Relaxed surfaces of C32H34TeO3N2 (P1)

Miller indices refer to the conventional cell with roughly a = 9.5 Å, b = 7.2 Å, c = 10.3 Å, alpha = 92.0°, beta = 108.2°, gamma = 90.8°. A slab's termination, or an adsorbate's site, needn't be the most stable one. Unless it was free, the lattice is the bulk crystal's, which may come from another functional.

A (11-1) slab (64 C, 68 H, 4 N, 6 O and 2 Te atoms), relaxed in r2SCAN+D4 with the first 80 atoms held:
144
Lattice="11.3956 0 0 -5.2433 10.8956 0 0 0 29.2489" pbc="T T F"
H -2.008 9.942 11.561
C 3.229 0.127 11.683
C 5.575 2.244 11.785
H 6.592 2.637 11.845
C 0.504 8.201 11.801
C 4.591 3.416 11.869
C 3.154 2.996 11.967
H 6.265 7.453 12.121
C 1.936 0.784 12.206
C 3.099 8.027 12.227
H 0.307 9.218 12.154
C 10.508 0.809 12.448
H -0.551 1.846 12.501
H 0.343 6.203 12.626
H 3.563 8.96 12.568
H 8.145 5.533 12.651
H 6.059 0.39 12.776
H 9.474 0.749 12.78
H 4.794 3.986 12.786
C 3.927 0.734 12.943
C 5.358 1.222 12.899
C 2.841 1.839 12.878
C 0.327 7.241 12.968
N -3.95 10.834 13.216
C 2.778 7.197 13.448
H -0.646 7.395 13.439
C 6.073 10.813 13.36
H -1.63 3.9 13.452
C 7.906 4.947 13.529
H 2.487 2.259 13.827
H 5.593 1.694 13.86
H 5.971 5.84 13.856
O 3.571 6.389 13.896
C 8.836 4.017 13.982
C 1.421 7.451 14.027
C -3.036 10.232 14.123
C -1.693 10.681 14.058
C 6.698 5.108 14.185
O 5.504 10.119 14.199
H 1.391 8.491 14.369
Te 0.591 3.939 14.835
H 1.27 6.817 14.898
H 0.251 10.515 14.921
H 7.377 0.817 15.049
C -3.384 9.231 15.033
C -0.772 10.167 14.958
C 8.57 3.258 15.116
H 7.002 8.859 15.054
C 6.383 4.268 15.249
N 9.512 2.357 15.715
C -0.547 2.497 15.742
C 7.293 3.33 15.716
H 5.403 4.332 15.703
C -2.426 8.723 15.906
C -1.126 9.199 15.894
C 7.493 0.961 16.122
H 0.062 0.492 16.266
H 3.332 5.653 16.272
H 5.287 6.808 16.328
H 1.281 1.747 16.523
H 4.816 2.137 16.539
H 4.509 9.139 16.544
C 8.871 1.386 16.633
C 0.222 1.524 16.592
H -2.716 7.942 16.598
H -0.375 8.817 16.575
H 7.174 0.068 16.659
C 6.949 2.287 16.744
H 9.564 0.608 16.912
H -1.022 5.53 16.925
O 2.061 8.63 16.916
H 1.013 6.168 17.005
H 3.04 4.088 17.082
C 3.035 5.169 17.204
C 5.553 2.348 17.321
C 5.38 7.287 17.305
H 6.397 7.679 17.365
C 4.397 8.458 17.389
C 2.96 8.038 17.488
H -0.082 1.6 17.642
H 8.344 0.511 7.143
H 4.766 9.832 7.997
C 2.862 10.805 8.011
H 6.127 0.711 8.247
C 3.814 9.913 8.493
C 6.868 0.016 8.621
Te -4.337 9.579 9.137
H 2.308 6.678 9.525
C 3.539 9.132 9.61
C 1.319 10.079 9.693
H 0.329 10.108 10.128
N 4.482 8.225 10.203
C 5.827 8.308 10.182
C 2.25 9.18 10.192
C 2.445 6.821 10.596
H 3.528 0.615 10.756
H 5.488 1.76 10.81
H 6.406 6.306 10.785
H 4.696 4.102 11.028
H 7.634 7.553 11.002
H -0.231 7.994 11.017
H 2.133 5.926 11.133
C 3.826 7.252 11.112
C 6.572 7.348 11.076
C 1.902 8.141 11.223
H 10.57 0.486 11.406
O 2.26 3.583 11.388
H 4.515 6.474 11.402
H 1.214 1.123 11.477
H 5.354 3.36 17.684
C 1.741 5.821 17.732
C 8.144 2.151 17.755
C -1.079 5.767 17.988
H 5.35 0.341 18.112
H 8.607 3.065 18.141
H -0.755 6.799 18.123
H 5.857 5.424 18.279
H -2.109 5.657 18.318
H 4.589 9.036 18.304
C 5.166 6.262 18.415
C 2.638 6.881 18.411
C 5.359 1.371 18.48
C 3.734 5.776 18.465
N 1.121 4.945 18.729
C -0.25 4.783 18.777
C 7.799 1.241 18.915
H 4.39 1.548 18.949
O 8.521 0.326 19.251
O -0.797 3.904 19.429
H 5.414 6.718 19.38
H 2.292 7.294 19.364
C 6.464 1.523 19.542
C 2.037 4.361 19.645
C 3.375 4.824 19.578
H 6.455 2.555 19.908
H 6.309 0.851 20.385
C 4.301 4.346 20.493
H 5.319 4.712 20.451
H 0.676 3.042 20.644
C 1.687 3.408 20.603
C 2.643 2.944 21.501
C 3.947 3.411 21.46
H 2.351 2.209 22.24
H 4.685 3.052 22.166
